Relaxed structures: Ti3Sc on amorphous Al2O3

The learned potential PET-MAD made the oxide and the electrode by melting and quenching. DFT then relaxed the atoms toward forces of 0.1 eV/Å.

A periodic stack of oxide and electrode (Al58O87Sc16Ti46), relaxed in r2SCAN:
207
Lattice="10.5 0 0 0 10.5 0 0 0 26.8195" pbc="T T T"
O 0.764 6.62 0.134
Al 1.515 2.969 0.288
O 9.009 5.71 0.287
O 8.745 8.276 0.32
Al 8.333 10.102 0.334
O 4.373 10.162 0.262
O 6.363 6.614 0.384
Al 4.654 1.307 0.522
O 3.297 2.481 0.466
O 1.805 9.376 0.949
O 0.131 3.839 1.112
Al 5.065 5.631 1.079
O 0.871 1.438 1.274
O 3.428 6.221 1.299
Al 7.341 7.763 1.276
O 6.862 9.406 1.397
Al 10.405 5.571 1.506
Al 9.166 2.38 1.668
O 8.502 0.672 1.778
O 5.733 1.481 1.904
O 7.801 3.469 2.342
O 5.748 4.945 2.522
Al 6.844 0.16 2.623
O 1.051 6.367 2.666
Al 2.151 9.406 2.668
Al 2.742 6.42 2.888
O 7.397 7.074 2.905
Al 1.036 1.173 3.013
Al 6.284 2.733 3.042
Al 7.627 5.184 3.006
O 9.379 5.471 3.051
O 2.817 0.475 3.152
O 0.58 9.945 3.344
O 9.975 2.153 3.38
O 2.995 8.084 3.534
O 7.172 1.411 3.952
O 3.301 5.265 4.038
Al 0.037 6.269 4.145
O 6.24 9.518 4.065
O 5.107 3.193 4.252
Al 5.137 5.027 4.381
Al 6.733 7.817 4.385
Al 8.75 1.454 4.619
O 1.58 2.127 4.562
O 5.245 6.886 4.592
O 7.096 4.913 4.7
Al 0.224 3.244 4.764
Al 2.803 0.871 4.894
O 0.788 4.868 4.964
O 10.422 7.745 4.969
Al 0.309 9.419 5.035
Al 3.775 7.715 5.162
O 9.313 10.433 5.299
O 4.421 1.046 5.546
O 9.147 2.945 5.564
Al 5.591 10.215 5.614
O 1.881 10.069 5.705
Al 2.57 5.024 5.75
Al 4.88 2.82 6.044
O 7.593 7.947 5.973
Al 7.75 3.995 6.071
O 4.565 4.675 6.121
O 2.638 6.814 6.136
O 4.533 8.886 6.267
O 6.591 2.809 6.598
O 6.921 0.031 6.682
Al 8.429 9.557 6.683
O 8.217 5.215 7.241
Al 7.444 6.799 7.371
Sc 2.46 9.873 7.728
O 5.757 6.637 7.912
Ti 4.244 4.889 8.09
Ti 1.936 6.48 8.055
Al 4.742 8.161 8.071
Sc 6.665 1.489 8.205
Sc 1.684 3.578 8.431
O 8.283 7.723 8.627
Sc 10.085 0.82 8.673
Ti 10.301 8.45 8.842
Sc 9.301 4.563 8.943
Ti 3.757 2.107 9.352
Ti 7.667 9.49 9.684
Ti 5.5 6.533 10.146
Ti 2.935 7.814 10.13
Ti 4.523 9.979 10.056
Ti 1.853 0.153 10.419
Ti 0.626 6.498 10.533
Ti 8.482 7.041 10.517
Ti 3.153 4.978 10.609
Sc 5.978 3.608 10.731
Ti 8.596 1.776 10.811
Ti 9.831 9.763 11.246
Ti 6.192 0.818 11.299
Sc 1.024 2.769 11.456
Ti 3.615 1.659 11.936
Ti 6.547 8.294 11.959
Sc 9.449 4.641 12.056
Ti 6.757 5.602 12.496
Ti 1.546 9.037 12.707
Ti 4.233 9.716 12.768
Sc 4.183 6.889 12.858
Ti 7.891 10.353 13.193
Sc 1.483 5.972 13.32
Ti 7.581 2.729 13.367
Sc 9.162 7.491 13.36
Ti 4.419 3.866 13.512
Ti 10.136 1.37 13.688
Ti 5.354 1.348 14.049
Ti 2.399 0.771 14.262
Ti 1.716 3.448 14.583
Ti 5.937 8.683 14.591
Ti 9.503 4.278 14.87
Ti 2.822 8.572 15.183
Ti 0.107 9.49 15.181
Sc 6.885 6.053 15.318
Ti 7.867 0.889 15.523
Ti 3.688 5.56 15.604
Ti 6.261 3.32 15.688
Ti 0.14 6.654 15.813
Ti 8.412 8.536 15.94
Ti 3.698 2.586 16.142
Ti 0.755 1.535 16.253
Ti 4.954 10.446 16.272
Ti 8.791 2.981 16.992
Ti 4.766 7.774 17.005
Sc 1.007 4.252 17.618
Ti 2.301 7.001 17.598
Ti 9.135 0.357 17.705
Ti 10.396 8.368 17.823
Sc 2.483 10.04 17.789
Sc 5.307 4.82 17.901
Ti 6.564 1.615 17.978
Sc 8.655 5.917 18.035
Ti 6.948 9.132 18.03
O 9.629 4.041 18.928
O 1.861 5.708 19.293
O 9.729 7.342 19.4
Al 9.43 2.15 19.538
O 4.537 4.215 19.679
Al 4.484 8.283 19.709
O 6.158 1.925 19.857
O 7.364 8.881 19.885
O 7.915 5.751 20.104
Al 0.663 6.725 20.216
Al 6.685 0.092 20.312
Al 3.307 5.283 20.26
Al 9.08 4.56 20.595
Al 8.044 7.451 20.714
Al 5.456 3.214 20.828
O 4.917 9.814 20.823
O 3.861 6.899 20.858
O 8.861 2.924 21.236
O 0.034 5.289 21.298
O 1.361 7.7 21.494
O 2.722 4.366 21.693
O 7.423 0.546 21.799
O 4.573 2.116 21.99
O 6.007 4.364 22.01
O 6.768 7.335 22.042
O 9.191 7.569 22.093
Al 4.334 0.256 22.176
Al 2.878 7.156 22.362
Al 8.2 1.848 22.558
Al 1.174 4.781 22.563
O 2.655 0.786 22.659
Al 2.891 2.696 22.655
Al 5.906 5.944 22.681
Al 0.203 7.586 23.01
O 1.197 3.1 23.087
O 3.24 8.725 23.256
O 1.522 6.296 23.421
O 4.309 6.418 23.373
Al 7.987 7.548 23.463
O 0.411 9.348 23.502
O 5.228 0.353 23.73
O 9.547 1.324 23.675
Al 2.037 9.983 23.67
Al 5.321 2.145 23.869
O 7.083 2.354 23.897
O 7.987 9.294 23.989
O 3.811 3.072 24.161
O 6.955 6.194 24.196
Al 9.514 10.137 24.304
Al 0.114 2.601 24.371
Al 4.265 7.788 24.444
O 9.578 7.263 24.51
O 9.901 4.115 24.739
Al 6.454 9.932 24.665
O 5.663 8.477 25.04
O 2.148 10.161 25.403
O 1.024 1.96 25.709
Al 6.468 5.574 25.728
Al 7.236 2.272 25.762
O 3.184 7.575 25.839
O 7.26 0.422 25.914
O 5.384 2.231 25.898
Al 3.86 3.517 25.883
O 7.293 4.097 25.907
O 9.87 10.257 26.061
Al 9.035 4.162 26.218
O 2.289 4.434 26.21
O 4.845 4.961 26.248
Al 9.732 7.126 26.228
Al 0.951 0.334 26.628
Al 2.4 6.15 26.575
Al 3.083 9.217 26.572
O 8.793 2.454 26.725

A periodic stack of oxide and electrode (Al58O87Sc16Ti46), relaxed in r2SCAN:
207
Lattice="10.5 0 0 0 10.5 0 0 0 26.732" pbc="T T T"
O 7.084 2.515 0.105
O 2.203 1.623 0.229
O 6.663 7.569 0.393
Al 8.131 1.211 0.731
O 2.045 9.622 0.752
Al 1.962 7.801 0.886
Al 0.172 9.839 0.901
O 4.997 3.544 0.981
Al 6.757 4.218 1.027
O 3.877 7.781 1.125
O 0.096 3.068 1.204
Al 1.217 4.586 1.291
O 0.236 8.174 1.624
Al 2.249 0.663 1.667
O 1.932 6.288 1.848
O 10.159 5.252 2.045
O 6.396 5.584 2.225
Al 6.993 7.222 2.16
O 8.433 0.727 2.325
O 0.645 0.422 2.356
Al 4.002 3.231 2.399
O 7.74 3.608 2.374
Al 9.483 3.662 2.44
O 2.468 4.034 2.462
O 3.536 1.449 2.696
Al 10.276 6.874 2.705
Al 4.16 7.881 2.869
O 8.527 7.295 3.076
O 5.879 8.289 3.091
Al 9.766 0.854 3.424
Al 2.313 5.521 3.539
O 3.393 9.268 3.693
O 4.949 3.815 3.81
Al 6.796 4.517 3.802
O 9.834 2.636 3.867
O 3.768 6.515 3.976
Al 3.956 0.457 4.073
O 0.878 6.51 4.131
O 5.672 0.316 4.532
O 8.622 5.049 4.469
Al 6.076 9.094 4.715
Al 8.156 6.808 4.845
O 9.684 10.346 4.784
O 2.366 4.263 4.942
O 6.475 6.096 4.857
O 7.197 3.02 5.027
Al 8.911 3.455 5.154
Al 4.04 3.821 5.39
O 7.534 8.566 5.406
Al 4.889 6.491 5.465
O 3.036 0.322 5.574
Al 3.11 9.05 5.609
Al 6.259 1.674 5.662
O 4.751 8.274 5.707
Al 0.705 6.954 5.827
O 9.543 7.43 5.847
Al 9.12 9.239 5.93
O 4.6 2.273 6
Al 1.259 3.993 6.335
O 1.73 8.299 6.323
O 10.021 3.519 6.505
O 4.489 5.123 6.497
O 1.242 5.667 6.872
O 7.038 0.903 6.977
Al 3.359 1.346 7.056
O 2.202 2.749 7.101
O 9.83 9.701 7.491
Al 9.301 3.539 8.234
Ti 1.167 9.396 8.202
Ti 4.846 4.636 8.647
Sc 2.065 6.463 8.595
Ti 7.077 1.335 8.772
Sc 8.126 6.456 9.146
Sc 1.946 2.571 9.154
Ti 9.18 10.093 9.244
Sc 3.657 10.283 9.514
Ti 5.061 6.874 9.825
Ti 7.34 3.704 10.052
Ti 0.156 8.004 10.304
Ti 4.855 2.242 10.45
Ti 9.893 2.288 10.546
Ti 0.05 4.754 10.473
Ti 6.309 10.065 10.77
Ti 2.934 5.187 10.995
Ti 1.031 0.087 11.096
Sc 2.916 8.039 11.361
Ti 8.202 8.398 11.397
Ti 5.412 4.671 11.57
Ti 1.986 2.744 11.93
Ti 8.196 5.731 11.875
Ti 8.788 0.509 11.964
Ti 5.76 7.593 12.305
Ti 6.837 2.35 12.436
Sc 3.709 0.329 12.825
Sc 0.453 6.403 12.765
Ti 9.5 3.581 13.004
Ti 10.152 9.095 13.313
Ti 6.586 10.048 13.397
Ti 0.691 1.157 13.663
Ti 4.115 5.964 13.837
Ti 6.703 4.891 13.923
Sc 4.513 3.005 14.007
Ti 7.867 7.305 14.233
Sc 2.401 8.393 14.394
Sc 1.669 4.372 14.474
Ti 8.473 1.702 14.572
Ti 5.414 8.129 15.156
Ti 10.37 7.583 15.421
Ti 8.364 9.685 15.498
Ti 9.286 4.985 15.572
Ti 6.11 0.959 15.68
Ti 2.51 1.75 15.691
Ti 7.045 3.438 16.133
Ti 0.592 10.208 16.093
Ti 0.065 2.492 16.277
Ti 3.846 10.123 16.277
Ti 4.471 4.711 16.389
Ti 6.727 6.029 16.557
Ti 1.056 6.011 16.962
Ti 3.551 7.441 17.001
Ti 2.18 3.761 17.337
Ti 4.449 2.021 17.622
Sc 8.299 1.265 17.736
Sc 8.821 7.31 17.753
Sc 6.3 9.221 17.891
Ti 1.815 1.423 18.346
Ti 9.687 4.421 18.387
Sc 1.077 8.249 18.749
Al 3.528 9.691 18.819
Sc 6.399 4.035 18.941
Sc 3.035 5.673 19.265
O 7.141 0.195 19.356
O 7.871 8.301 19.405
O 1.818 10.052 19.432
O 5.185 2.222 19.554
O 9.552 0.824 20.053
Al 8.52 9.813 20.149
Al 8.774 2.467 20.232
Al 3.726 3.064 20.241
O 4.699 4.656 20.182
Al 5.782 0.766 20.313
Al 7.558 6.76 20.334
O 4.665 9.87 20.287
O 1.485 1.8 20.37
O 9.902 3.867 20.363
Al 0.667 0.189 20.624
O 10.235 8.961 20.627
Al 0.959 3.359 20.923
O 5.759 7.125 20.959
O 2.335 4.457 21.11
O 7.194 4.972 21.202
Al 4.568 8.432 21.327
Al 5.525 5.472 21.462
O 6.133 1.25 21.937
O 8.422 2.438 22.023
O 8.18 7.341 22.031
O 8.233 9.884 21.978
O 3.964 2.785 22.123
Al 9.482 8.519 22.198
O 0.906 0.027 22.409
Al 8.239 4.184 22.413
O 3.133 8.575 22.461
O 0.655 2.866 22.644
Al 3.223 4.299 22.67
O 5.535 8.917 22.804
Al 7.707 0.931 22.864
O 4.687 5.264 22.963
Al 6.981 8.017 23.234
Al 1.652 9.138 23.216
Al 5.082 1.865 23.307
O 9.575 4.966 23.276
Al 0.284 1.325 23.45
O 0.216 8.105 23.458
O 3.934 0.665 23.9
Al 0.466 4.103 23.88
O 7.276 4.2 23.891
O 2.091 4.883 23.917
Al 4.111 9.364 23.858
O 9.206 0.703 23.981
O 6.519 0.959 24.271
O 6.517 6.68 24.338
Al 5.718 5.016 24.519
O 7.991 8.658 24.593
O 4.984 3.266 24.734
O 2.434 9.52 24.733
O 1.307 1.585 24.814
Al 8.638 4.67 25.025
Al 0.067 7.567 25.211
O 10.012 3.502 25.278
Al 2.817 0.724 25.437
O 5.03 8.927 25.383
Al 8.886 10.124 25.388
Al 2.606 5.549 25.542
O 9.272 6.393 25.498
Al 5.965 10.443 25.625
O 4.345 5.992 25.654
Al 7.628 7.068 25.689
O 1.634 7.044 25.921
O 10.147 9.049 26.031
O 7.251 5.101 26.238
O 4.649 0.911 26.347
Al 5.359 2.513 26.306
Al 0.571 2.345 26.374
O 1.82 4.309 26.423
Al 4.942 7.509 26.465
O 7.471 10.35 26.507
O 9.792 0.868 26.681

A periodic stack of oxide and electrode (Al58O87Sc16Ti46), relaxed in r2SCAN:
207
Lattice="10.5 0 0 0 10.5 0 0 0 27.0125" pbc="T T T"
O 0.895 1.149 0.285
O 8.638 2.158 0.42
O 6.04 7.565 0.433
Al 6.964 9.017 0.573
Al 6.721 5.993 0.677
Al 9.599 7.148 0.789
Al 2.637 1.171 0.945
Al 2.186 8.405 0.956
O 5.133 5.051 1.218
Al 10.131 1.845 1.336
Al 3.545 5.975 1.284
Al 7.438 1.106 1.538
O 0.632 7.655 1.643
O 3.219 2.648 1.7
O 6.18 2.3 1.769
O 8.231 6.375 1.756
O 2.432 10.182 1.929
Al 4.87 3.365 2.049
O 3.337 7.572 2.129
O 7.242 9.846 2.131
O 2.268 5.107 2.214
O 9.03 1.145 2.581
O 0.682 2.417 2.675
Al 1.254 6.402 2.92
Al 2.342 3.364 3.196
O 10.207 5.787 3.438
Al 8.499 6.313 3.536
O 4.22 3.864 3.611
Al 2.226 0.08 3.689
Al 6.97 9.304 3.764
Al 10.132 1.516 3.913
Al 3.7 7.824 3.879
O 5.372 8.594 3.924
O 2.836 1.668 4.152
O 7.617 7.672 4.16
O 0.556 0.04 4.433
O 1.946 7.123 4.357
O 1.472 4.121 4.606
O 3.142 9.41 4.563
O 8.33 4.965 4.688
O 4.587 6.429 4.739
Al 10.157 4.495 4.766
O 9.737 2.701 5.133
Al 4.487 4.708 5.105
O 7.322 10.371 5.079
Al 5.93 7.518 5.287
Al 3.675 1.837 5.698
O 10.039 7.991 5.902
O 5.9 4.377 6.033
Al 1.205 6.996 6.043
Al 0.333 9.595 6.014
O 3.497 3.572 6.203
O 5.325 1.703 6.26
Al 7.53 4.929 6.274
O 0.154 5.361 6.312
Al 3.357 9.402 6.332
Al 1.806 4.289 6.421
Al 6.766 0.753 6.457
O 7.057 6.777 6.484
O 4.918 8.555 6.576
O 2.976 0.574 6.736
O 1.778 8.674 6.664
O 2.496 5.94 6.823
Al 9.79 2.361 6.949
O 10.365 0.44 7.082
O 1.072 2.82 7.141
Al 8.71 7.655 7.136
O 8.065 1.738 7.224
Sc 5.127 3.361 7.754
O 6.633 10.265 7.986
Sc 1.628 1.146 8.205
Al 5.791 8.637 8.194
Ti 9.692 5.194 8.271
Sc 8.79 0.047 8.497
Ti 6.955 5.974 8.618
Sc 3.401 6.335 8.625
Ti 7.915 3.106 8.876
Ti 8.579 7.72 9.814
Ti 6.22 0.105 10.028
Ti 10.376 3.141 10.024
Ti 3.853 1.651 10.319
Ti 2.434 4.029 10.333
Ti 0.609 6.468 10.413
Ti 5.145 4.876 10.465
Ti 5.652 7.549 10.518
Sc 3.138 9.195 10.551
Ti 8.611 5.149 10.69
Ti 8.58 1.423 11.125
Ti 5.98 2.558 11.127
Ti 1.522 1.169 11.169
Ti 10.266 9.564 11.274
Ti 3.016 6.263 11.609
Ti 7.465 8.956 12.069
Ti 4.929 0.453 12.516
Sc 0.411 4.66 12.62
Ti 6.932 6.278 12.616
Ti 9.628 7.268 12.719
Ti 3.087 2.833 12.817
Sc 7.808 3.629 12.986
Ti 1.655 8.312 13.061
Sc 4.69 8.04 13.321
Sc 0.044 1.847 13.434
Ti 7.418 0.65 13.548
Ti 4.65 4.888 13.473
Ti 2.464 0.236 13.671
Ti 9.808 9.65 14.097
Ti 5.627 2.408 14.623
Ti 7.5 7.959 14.696
Sc 2.09 5.844 14.762
Ti 8.979 5.295 15.233
Ti 8.488 2.395 15.414
Ti 6.46 5.289 15.362
Ti 4.86 10.196 15.432
Ti 3.132 2.002 15.623
Ti 10.258 7.43 15.69
Ti 0.619 3.538 15.905
Ti 2.178 8.709 15.899
Ti 0.784 0.691 16.054
Ti 4.479 7.038 16.145
Ti 4.17 4.357 16.322
Sc 7.965 10.316 16.461
Sc 5.466 1.636 17.456
Ti 2.316 6.37 17.629
Sc 7.8 7.122 17.552
Sc 7.587 3.926 17.726
Ti 9.795 1.915 17.827
Ti 0.064 9.227 17.77
Ti 10.264 5.512 17.904
Ti 2.99 10.409 17.875
Ti 5.441 9.14 18.054
Sc 2.096 3.049 18.236
Sc 5.06 5.917 18.894
Al 8.105 10.12 19.294
O 7.121 6.281 19.39
O 2.385 0.923 19.509
O 2.95 6.488 19.568
Al 3.466 8.29 19.629
O 9.698 6.267 19.697
Al 0.618 0.443 19.822
O 5.253 7.861 19.843
O 0.516 9.02 19.799
O 0.005 2.161 19.971
O 7.144 3.813 20.001
Al 8.591 2.569 20.096
O 4.96 2.032 20.306
Al 5.937 0.457 20.417
O 2.364 3.422 20.415
O 7.697 1.04 20.51
Al 8.329 5.288 20.497
Al 9.897 7.818 20.546
O 8.28 8.658 20.506
Al 3.234 1.895 20.666
O 4.642 4.855 20.72
Al 6.82 7.555 20.736
Al 2.861 5.218 20.911
Al 5.715 3.525 20.963
Al 0.501 3.533 21.204
O 9.245 3.895 21.187
O 3.054 8.631 21.387
O 1.126 5.168 21.512
O 0.821 0.255 21.617
O 7.805 6.384 21.828
Al 1.444 9.143 21.958
O 5.553 0.091 22.133
O 0.375 7.727 22.081
O 3.193 1.466 22.369
O 5.854 7.805 22.353
O 3.077 6.189 22.465
Al 4.076 7.605 22.48
O 5.924 2.931 22.63
O 0.727 2.719 22.818
Al 1.209 6.3 22.901
Al 1.55 1.084 23.035
Al 4.84 1.52 23.099
Al 7.134 6.851 23.469
Al 5.703 9.47 23.563
O 1.815 9.802 23.636
O 4.175 8.519 24.027
O 0.262 5.285 24.105
O 6.25 5.453 24.081
Al 5.746 3.83 24.192
O 4.172 2.983 24.349
O 7.145 8.774 24.28
Al 0.446 3.52 24.379
O 5.255 0.478 24.497
O 8.647 6.918 24.521
O 1.761 7.143 24.494
O 1.511 1.552 24.834
Al 2.579 8.661 24.76
Al 8.69 8.637 25.147
O 9.334 3.612 25.162
O 9.898 9.885 25.157
Al 9.234 5.467 25.296
Al 2.883 2.617 25.434
O 6.452 2.764 25.567
O 1.821 4.039 25.592
Al 0.808 0.118 25.786
Al 1.489 5.895 25.764
Al 5.534 1.238 26.04
Al 7.987 3.286 26.27
O 2.05 9.335 26.357
O 3.745 1.462 26.543
O 7.752 5.032 26.555
O 10.351 6.098 26.567
O 2.639 6.663 26.932
O 6.607 0.204 26.979
O 8.586 8.391 26.964

A periodic stack of oxide and electrode (Al58O87Sc16Ti46), relaxed in r2SCAN:
207
Lattice="10.5 0 0 0 10.5 0 0 0 26.2567" pbc="T T T"
O 7.938 10.299 0.104
O 8.881 5.038 0.175
Al 4.874 4.516 0.454
O 5.441 2.773 0.621
Al 7.616 6.134 0.703
O 8.247 2.098 0.798
O 5.821 5.911 0.899
O 3.186 4.598 0.957
O 3.624 7.956 1.013
O 4.561 0.156 1.068
Al 1.987 7.102 1.193
Al 2.878 9.666 1.227
O 0.79 5.742 1.288
Al 0.656 1.547 1.488
O 6.546 8.324 1.582
O 1.307 8.703 1.719
Al 8.397 0.441 1.774
Al 6.853 2.596 1.769
O 2.14 0.643 1.987
O 1.371 3.006 2.005
Al 5.016 7.383 1.979
O 8.331 6.495 2.284
Al 1.889 4.698 2.424
O 8.914 9.287 2.36
O 6.814 0.93 2.535
O 9.912 1.039 2.618
Al 5.211 0.172 2.748
O 6.762 3.942 2.824
O 2.599 6.398 2.835
Al 7.793 8.078 2.859
Al 0.06 8.897 2.941
Al 2.578 2.035 3.155
O 4.748 8.992 3.223
O 3.156 3.718 3.502
O 5.195 6.398 3.507
Al 9.472 5.864 3.554
O 4.189 1.285 3.684
O 0.416 4.872 3.82
O 10.171 7.436 3.905
Al 6.466 5.156 4.032
Al 10.365 0.942 4.394
Al 3.348 6.866 4.37
O 1.475 1.691 4.522
O 7.223 8.13 4.52
O 0.21 9.736 4.476
O 8.08 5.714 4.729
Al 5.589 8.732 4.777
O 8.854 1.706 5.043
O 6.035 10.425 5.002
Al 3.839 3.99 5.065
O 2.147 7.986 5.107
Al 4.591 1.144 5.432
Al 1.073 5.073 5.429
O 5.493 4.56 5.469
O 2.879 5.424 5.462
Al 0.401 8.134 5.502
Al 7.353 0.955 5.687
O 4.465 7.724 5.679
O 3.466 2.559 6.047
Al 7.893 7.158 6.012
O 6.015 2.04 6.115
Al 1.763 1.953 6.319
O 0.705 3.537 6.302
O 3.655 10.403 6.309
O 9.299 8.37 6.388
O 0.367 6.245 6.515
O 0.21 1.008 6.576
Al 9.565 2.501 6.645
Al 2.949 8.732 6.573
O 8.095 3.524 6.863
Al 6.262 3.608 7.015
O 8.161 0.272 7.092
O 1.078 8.998 7.135
Sc 4.734 6.208 7.172
Al 9.871 10.017 7.368
Sc 0.765 4.59 8.236
Sc 9.945 7.302 8.194
Sc 4.372 0.108 8.303
Ti 3.51 3.27 8.842
Ti 8.43 3.714 8.773
Ti 8.092 1.004 8.926
Ti 7.044 6.541 8.87
Ti 1.703 9.277 9.061
Ti 0.107 1.729 9.382
Ti 6.819 9.306 9.528
Ti 5.732 4.559 9.561
Ti 4.232 8.089 9.593
Ti 3.095 5.707 9.847
Ti 2.742 1.218 10.346
Ti 5.866 1.921 10.254
Ti 9.872 9.555 10.312
Ti 9.334 5.348 10.585
Ti 0.891 7.12 10.696
Ti 1.293 3.679 11.079
Ti 9.013 2.622 11.419
Ti 4.954 10.226 11.421
Ti 4.029 3.537 11.499
Sc 7.901 7.674 11.459
Ti 7.76 0.224 11.605
Ti 0.669 1.048 12.129
Sc 4.988 6.703 12.106
Sc 6.912 4.323 12.363
Sc 2.423 8.997 12.358
Ti 1.985 5.864 12.865
Ti 9.796 4.826 13.097
Ti 10.332 7.596 13.135
Ti 3.419 1.616 13.326
Ti 6.231 1.62 13.25
Ti 6.311 9.079 13.606
Sc 9.294 9.979 13.949
Ti 1.329 3.188 14.047
Ti 7.593 6.643 14.031
Ti 4.122 4.411 14.114
Ti 9.096 2.18 14.265
Ti 1.712 0.444 14.897
Sc 3.688 7.671 15.023
Ti 0.518 5.825 15.148
Ti 4.643 0.021 15.196
Ti 7.903 4.221 15.218
Ti 0.962 8.533 15.58
Ti 7.352 0.592 15.737
Ti 5.58 2.602 15.728
Ti 5.646 5.787 15.842
Ti 9.094 7.807 15.916
Ti 2.952 2.316 16.287
Ti 6.339 8.517 16.303
Ti 2.982 5.235 16.453
Sc 10.314 3.691 16.951
Sc 10.002 0.282 17.065
Ti 7.677 2.664 17.547
Sc 2.902 9.811 17.595
Sc 7.814 5.698 17.742
Ti 4.864 4.011 17.922
Ti 4.67 7.039 17.859
Sc 5.785 0.676 18.03
Sc 0.579 6.801 18.011
O 9.802 5.223 18.378
Al 7.912 8.656 18.414
O 10.145 0.204 19.14
O 7.536 2.055 19.548
O 2.352 10.146 19.67
Al 3.33 1.167 19.844
O 0.899 7.784 19.795
Al 9.202 1.469 19.936
O 5.088 3.466 19.891
O 7.649 4.742 19.859
Al 9.504 4.792 20.041
Al 0.669 9.528 19.96
O 8.222 8.602 20.146
O 10.044 3.042 20.213
O 0.861 5.249 20.514
O 2.524 2.724 20.571
Al 6.685 3.266 20.691
O 5.988 7.054 20.767
Al 1.894 6.721 20.902
Al 1.053 3.54 20.964
Al 3.849 3.824 21.071
O 3.281 7.957 21.068
O 3.372 5.494 21.231
Al 7.331 5.877 21.423
Al 7.057 8.433 21.404
O 3.807 0.571 21.619
O 9.181 0.774 21.574
O 9.104 5.621 21.568
Al 4.489 6.811 21.671
Al 2.789 9.575 21.67
O 0.962 9.847 21.702
O 6.384 4.522 22.029
O 6.536 1.938 22.11
O 6.53 9.839 22.217
Al 7.664 0.616 22.489
O 0.644 3.951 22.625
Al 10.483 5.654 22.634
O 1.177 6.957 22.629
Al 4.886 1.491 22.71
O 4.306 3.204 22.682
O 7.465 7.249 22.717
Al 10.336 0.116 22.931
O 4.964 6.398 23.337
O 3.066 8.927 23.395
Al 5.292 4.583 23.546
O 0.882 1.46 23.651
O 8.712 0.417 23.917
Al 0.27 3.052 24.066
Al 1.519 8.068 24.054
O 9.771 5.598 24.23
Al 6.508 7.01 24.199
O 0.559 9.547 24.248
O 4.815 0.767 24.406
O 9.056 2.916 24.545
O 6.786 5.069 24.55
Al 4.181 9.537 24.611
Al 8.44 4.554 24.805
O 4.269 4.279 25.026
O 5.645 8.613 24.964
Al 1.428 0.48 25.083
O 1.05 4.068 25.297
Al 8.812 1.257 25.514
O 1.395 7.037 25.519
O 7.652 7.338 25.63
O 2.768 1.987 25.718
Al 2.685 3.745 25.744
O 2.755 9.92 25.694
Al 0.193 5.613 25.871
O 0.081 1.058 26.15
Al 4.421 1.45 26.094
Al 6.966 8.875 26.165
